Relaxed crystal structures

Sr2Au3Cd (Cm), relaxed in r2SCAN:
{"group": "Cm", "cell": {"a": 11.204, "b": 4.779, "c": 7.654, "beta": 131.77}, "sites": [["Sr", "2a", 0, 0, 0], ["Sr", "2a", 0.0879, 0, 0.5932], ["Au", "2a", 0.3796, 0, 0.5946], ["Au", "2a", 0.389, 0, 0.1824], ["Au", "2a", 0.7069, 0, 0.0051], ["Cd", "2a", 0.712, 0, 0.3976]]}

Sr2Au6Cd11 (R-3m), relaxed in r2SCAN:
{"group": "R-3m", "cell": {"a": 9.946, "c": 14.475}, "sites": [["Sr", "6c", 0, 0, 0.3586], ["Cd", "6c", 0, 0, 0.1029], ["Cd", "9d", 0.5, 0, 0.5], ["Cd", "18f", 0.309, 0, 0], ["Au", "18h", 0.4985, 0.5015, 0.1512]]}

Sr2Au6Cd11 (R-3m), relaxed in r2SCAN:
{"group": "R-3m", "cell": {"a": 10.042, "c": 14.255}, "sites": [["Sr", "6c", 0, 0, 0.3404], ["Cd", "6c", 0, 0, 0.0992], ["Cd", "9d", 0.5, 0, 0.5], ["Au", "18f", 0.3016, 0, 0], ["Cd", "18h", 0.4967, 0.5033, 0.1479]]}

Sr2Au3Cd14 (R-3m), relaxed in r2SCAN:
{"group": "R-3m", "cell": {"a": 10.06, "c": 14.616}, "sites": [["Sr", "6c", 0, 0, 0.3388], ["Cd", "6c", 0, 0, 0.1028], ["Au", "9d", 0.5, 0, 0.5], ["Cd", "18f", 0.2979, 0, 0], ["Cd", "18h", 0.4987, 0.5013, 0.151]]}

Sr2Cd17 (R-3m), relaxed in r2SCAN:
{"group": "R-3m", "cell": {"a": 10.19, "c": 14.859}, "sites": [["Sr", "6c", 0, 0, 0.3369], ["Cd", "6c", 0, 0, 0.1002], ["Cd", "9d", 0.5, 0, 0.5], ["Cd", "18f", 0.2985, 0, 0], ["Cd", "18h", 0.495, 0.505, 0.1514]]}

Sr2Au5Cd12 (R-3m), relaxed in r2SCAN:
{"group": "R-3m", "cell": {"a": 10.027, "c": 14.481}, "sites": [["Sr", "6c", 0, 0, 0.3307], ["Au", "6c", 0, 0, 0.1037], ["Au", "9d", 0.5, 0, 0.5], ["Cd", "18f", 0.2934, 0, 0], ["Cd", "18h", 0.5003, 0.4997, 0.1509]]}

Sr2Au9Cd8 (R-3m), relaxed in r2SCAN:
{"group": "R-3m", "cell": {"a": 9.849, "c": 14.396}, "sites": [["Sr", "6c", 0, 0, 0.339], ["Cd", "6c", 0, 0, 0.0995], ["Au", "9d", 0.5, 0, 0.5], ["Au", "18f", 0.3019, 0, 0], ["Cd", "18h", 0.4995, 0.5005, 0.1473]]}

SrAu2Cd2 (I4/mmm), relaxed in r2SCAN:
{"group": "I4/mmm", "cell": {"a": 4.358, "c": 12.799}, "sites": [["Sr", "2a", 0, 0, 0], ["Cd", "4d", 0, 0.5, 0.25], ["Au", "4e", 0, 0, 0.3932]]}
